Relaxed structures from a DFT study of La on Hf's site in HfZrO4 (P-1)

They can include metastable forms and reference structures, such as a clean host or a free molecule. Learned potentials proposed many of the starting structures, and made any amorphous part.

A periodic cell (Hf11LaO48Zr12, charge -1), relaxed in DD-RSH-CAM:
72
Lattice="-6.0065 5.1987 -5.2178 -6.0416 -5.2094 -5.2139 -3.3502 0.0228 10.493" pbc="T T T"
O -8.527 -0.923 -6.982
Zr -10.246 0.178 -6.704
Hf -7.364 -2.406 -6.283
Hf -7.344 2.831 -6.297
O -9.075 1.732 -6.018
O -10.937 -1.28 -5.308
O -6.356 -4.017 -5.185
O -6.262 1.324 -5.078
O -11.368 1.274 -5.035
O -8.113 -1.746 -4.375
O -8.1 3.503 -4.435
Hf -9.829 -2.819 -4.1
Hf -9.819 2.402 -4.125
Zr -12.06 -0.222 -3.668
Zr -6.971 -0.182 -3.671
O -8.632 0.914 -3.375
O -10.499 -1.346 -2.702
O -5.334 3.851 -2.715
O -5.488 -1.192 -2.554
O -10.91 1.343 -2.47
O -5.807 1.382 -2.47
O -5.89 -3.93 -2.346
O -12.792 -0.897 -1.78
O -7.762 -0.916 -1.787
O -2.559 -0.899 -1.837
O -7.648 4.294 -1.822
Zr -14.486 0.242 -1.477
Zr -9.385 0.218 -1.472
Zr -4.254 0.229 -1.492
Hf -6.465 2.823 -1.066
Hf -6.497 -2.372 -1.037
O -8.205 -3.472 -0.75
O -8.165 1.71 -0.76
O -3.07 1.744 -0.787
O -10.053 -1.277 -0.086
O -4.907 -1.263 -0.061
O -10.476 1.267 0.161
O -5.363 1.272 0.153
O -7.227 -1.711 0.839
O -7.191 3.475 0.823
O -12.322 -1.776 0.858
Hf -8.944 -2.807 1.125
Hf -8.932 2.415 1.105
Zr -0.88 -0.21 1.521
Zr -11.154 -0.244 1.587
Zr -6.043 -0.196 1.561
O -7.782 -4.353 1.804
O -7.744 0.907 1.849
O -2.603 0.885 1.827
O -12.855 0.686 1.919
O -9.58 -1.338 2.529
O -4.47 -1.334 2.51
O -9.577 3.883 2.543
O -10.05 -3.824 2.753
O -4.907 1.347 2.762
O -10.05 1.373 2.779
O -6.772 -0.851 3.45
Zr -3.312 0.232 3.724
Zr -8.494 0.265 3.74
Hf -5.539 -2.364 4.123
Hf -5.572 2.819 4.171
O -7.229 -3.49 4.304
O -7.292 1.735 4.473
O -3.869 -1.245 5.086
O -9.275 -1.117 5.108
O -9.103 3.943 5.159
O -4.467 1.284 5.367
O -6.06 -1.678 5.988
La -8.002 -2.707 6.429
Hf -8.035 2.412 6.368
Zr -5.095 -0.161 6.785
O -6.875 0.863 7.078

A periodic cell (Hf11LaO48Zr12, net moment 1 μB), relaxed in DD-RSH-CAM:
72
Lattice="-6.0065 5.1987 -5.2178 -6.0416 -5.2094 -5.2139 -3.3502 0.0228 10.493" pbc="T T T"
O -8.533 -0.933 -6.983
Zr -10.247 0.175 -6.709
Hf -7.359 -2.387 -6.255
Hf -7.339 2.833 -6.299
O -9.067 1.73 -6.024
O -10.96 -1.286 -5.311
O -6.309 -3.988 -5.156
O -11.366 1.269 -5.054
O -6.266 1.331 -5.08
O -8.098 3.528 -4.451
O -8.12 -1.726 -4.378
Hf -9.801 2.399 -4.151
Hf -9.838 -2.803 -4.11
Zr -12.073 -0.229 -3.683
Zr -6.966 -0.171 -3.667
O -8.62 0.927 -3.369
O -10.504 -1.347 -2.708
O -5.359 3.866 -2.712
O -5.475 -1.194 -2.564
O -10.914 1.32 -2.513
O -5.806 1.391 -2.464
O -5.866 -3.904 -2.377
O -2.586 -0.912 -1.85
O -12.782 -0.889 -1.771
O -7.748 -0.911 -1.781
O -7.691 4.298 -1.812
Zr -14.467 0.232 -1.458
Zr -9.382 0.201 -1.478
Zr -4.275 0.237 -1.475
Hf -6.497 2.825 -1.064
Hf -6.485 -2.375 -1.046
O -8.199 -3.468 -0.756
O -3.053 1.728 -0.775
O -8.191 1.714 -0.748
O -10.045 -1.297 -0.084
O -4.91 -1.255 -0.069
O -10.483 1.232 0.141
O -5.375 1.278 0.154
O -7.212 -1.715 0.84
O -7.24 3.487 0.818
O -12.322 -1.784 0.864
Hf -8.92 -2.788 1.124
Hf -8.95 2.374 1.134
Zr -0.877 -0.191 1.524
Zr -11.148 -0.261 1.587
Zr -6.039 -0.195 1.558
O -7.784 -4.344 1.817
O -2.602 0.914 1.848
O -12.841 0.697 1.916
O -7.742 0.899 1.852
O -9.57 -1.339 2.541
O -4.461 -1.342 2.492
O -9.573 3.901 2.565
O -10.045 -3.812 2.782
O -10.042 1.369 2.78
O -4.912 1.351 2.76
O -6.766 -0.871 3.453
Zr -8.485 0.26 3.747
Zr -3.32 0.271 3.698
Hf -5.545 -2.426 4.01
Hf -5.578 2.817 4.173
O -7.226 -3.473 4.314
O -7.295 1.737 4.476
O -3.991 -1.306 5.112
O -9.249 -1.118 5.133
O -9.099 3.95 5.169
O -4.447 1.275 5.377
O -5.839 -1.694 5.962
La -7.925 -2.681 6.435
Hf -8.048 2.424 6.369
Zr -5.076 -0.037 6.899
O -6.887 0.85 7.074
